Relaxed point defects in AuCu3Al4Te8 (P1)

Each is one defect in a periodic cell, named by the atoms that it adds and removes. Nearby atoms may have rearranged, and its site needn't be the most stable one. Unless it was free, the lattice is the bulk crystal's, which may come from another functional.

One Te vacancy (Al16Au4Cu12Te31), relaxed in r2SCAN+rVV10:
63
Lattice="12.1304 0.0018 -0.0014 12.1342 -8.0002 -10.8349 -18.1948 5.4586 -10.8264" pbc="T T T"
Au 0.036 -2.514 -21.605
Te 4.527 -1.895 -19.563
Te -1.548 -1.859 -19.492
Al 9.097 -3.937 -18.873
Cu -6.113 -1.224 -17.568
Cu -0.001 -1.205 -17.538
Te 1.43 -3.265 -16.927
Te 7.474 -3.253 -16.908
Cu 6.016 -5.269 -16.231
Cu -9.132 1.444 -16.22
Te -1.553 -0.519 -15.585
Te 4.513 -0.54 -15.582
Al 2.971 -2.568 -14.887
Al 9.037 -2.565 -14.88
Te 10.633 -4.608 -14.269
Te -4.51 2.077 -14.285
Te 4.593 -4.556 -14.2
Te -10.658 2.088 -14.211
Al 15.157 -6.593 -13.559
Al -6.041 0.035 -13.537
Al -0.169 0.167 -13.42
Te 1.353 -1.937 -12.878
Te 7.715 -1.84 -12.737
Cu -3.182 2.872 -12.286
Cu 12.018 -3.942 -12.18
Cu 6.154 -3.842 -12.249
Cu -9.141 2.752 -12.249
Te 7.605 -5.868 -11.562
Te 13.631 -5.865 -11.546
Te -7.574 0.833 -11.549
Au -1.657 0.844 -11.531
Au 3.02 -1.309 -10.811
Au -6.006 5.4 -10.828
Te 4.656 -3.373 -10.183
Te 10.541 -3.184 -10.214
Te -10.593 3.306 -10.201
Te -4.435 3.282 -10.141
Al -0.15 1.352 -9.599
Al 9.136 -5.269 -9.486
Al 15.146 -5.298 -9.461
Al -6.067 1.304 -9.435
Te 7.68 -0.661 -8.884
Te 1.425 -0.586 -8.721
Al 12.046 -2.672 -8.147
Al 6.118 -2.621 -8.119
Al -9.146 4.049 -8.115
Te 7.587 -4.704 -7.393
Te 13.591 -4.688 -7.415
Te -7.594 2.037 -7.398
Te -1.539 1.995 -7.413
Cu -3.106 0.024 -6.79
Cu 3.011 0.06 -6.766
Te 4.464 -1.986 -6.15
Te 10.511 -1.994 -6.086
Cu 15.15 -4.021 -5.486
Cu -0.029 2.712 -5.433
Te 1.495 0.738 -4.783
Te 7.523 0.729 -4.807
Al 6.019 -1.329 -4.112
Al 12.114 -1.324 -4.098
Al -3.049 1.369 -2.764
Te 4.483 -0.698 -2.053
Te 10.534 -0.718 -2.082
